Relaxed structures: P63/mmc Mg(0001) on R-3m MgB9N(0001)

3 cells of Mg(0001) on 1 of MgB9N(0001), with [01-10] along [1-210]; the film is strained by +0.6% and +0.6% in the plane and −0.2% along its normal. The learned potential PET-MAD placed the film on the substrate, for up to three pairs of terminations. DFT then relaxed up to 6 Å on each side of the interface, with the rest of the substrate held and the rest of the film rigid, and the same atoms of each slab alone.

The interface (B54Mg21N6), relaxed in r2SCAN+rVV10:
81
Lattice="5.4759 0 0 -2.7379 4.7423 0 0 0 44.8" pbc="T T F"
Mg 5.45 0.011 6.899
B 2.739 0.655 7.009
B 1.937 2.05 7.008
B 3.545 2.05 6.996
B -0.872 2.657 8.147
B 0.871 2.66 8.148
B 0 4.17 8.147
N 0.001 0 8.964
B 0.001 1.488 9.235
B -1.448 3.998 9.234
B 1.45 3.998 9.236
B 2.738 0.099 9.848
B 1.456 2.321 9.847
B 4.023 2.322 9.847
N 2.739 1.581 10.195
B 0.001 2.143 10.898
B -0.882 3.671 10.897
B 0.884 3.672 10.898
B 0 1.006 12.146
B -1.867 4.239 12.146
B 1.867 4.239 12.146
Mg 2.738 1.581 12.288
Mg 0 3.162 13.449
B 0.871 0.503 13.591
B 4.604 0.503 13.591
B 2.738 3.736 13.591
B 1.853 1.07 14.845
B 3.623 1.07 14.845
B 2.738 2.603 14.845
N 0 3.162 15.534
B -1.283 2.421 15.874
B 1.283 2.421 15.874
B 0 4.643 15.874
B 1.283 0.741 16.517
B 4.193 0.741 16.517
B 2.738 3.26 16.517
N 0 0 16.857
B 2.738 0.559 17.546
B 1.853 2.092 17.546
B 3.623 2.092 17.546
B -0.871 2.658 18.801
B 0.871 2.658 18.801
B 0 4.168 18.801
Mg 0 0 18.942
Mg 2.738 1.581 20.104
B 0 2.155 20.245
B -0.871 3.665 20.245
B 0.871 3.665 20.245
B -0.009 1.022 21.505
B -1.856 4.24 21.498
B 1.853 4.242 21.486
N 2.723 1.582 22.192
B 1.441 0.843 22.549
B 4.005 0.841 22.538
B 2.734 3.065 22.511
B 1.268 3.905 23.12
B -0.024 1.664 23.178
B -1.286 3.911 23.166
N -0.013 3.153 23.411
B 2.741 3.692 24.19
B 0.859 0.507 24.268
B 4.553 0.486 24.259
B 2.757 2.384 25.223
Mg 0.492 3.245 25.341
B 3.564 0.989 25.637
B 1.795 1.081 25.623
Mg -0.119 1.039 27.298
Mg 2.694 2.672 27.59
Mg -0.166 4.53 27.695
Mg 0.768 2.741 30.06
Mg -1.982 4.358 30.121
Mg 3.541 1.198 30.161
Mg -0.138 1.171 32.669
Mg 2.6 2.752 32.669
Mg -0.138 4.332 32.669
Mg 3.513 1.167 35.258
Mg 0.775 2.748 35.258
Mg -1.963 4.329 35.258
Mg -0.138 1.171 37.867
Mg 2.6 2.752 37.867
Mg -0.138 4.332 37.867

The strained slab of P63/mmc Mg(0001) alone (Mg15), relaxed in r2SCAN+rVV10:
15
Lattice="5.4759 0 0 -2.7379 4.7423 0 0 0 24" pbc="T T F"
Mg -0.249 1.213 6.804
Mg 2.49 2.792 6.804
Mg -0.248 4.375 6.805
Mg 3.402 1.208 9.413
Mg 0.663 2.788 9.412
Mg -2.075 4.37 9.412
Mg -0.248 1.21 11.997
Mg 2.49 2.791 11.997
Mg -0.248 4.372 11.997
Mg 3.403 1.207 14.587
Mg 0.664 2.788 14.587
Mg -2.073 4.369 14.587
Mg -0.248 1.21 17.196
Mg 2.49 2.791 17.196
Mg -0.248 4.372 17.196
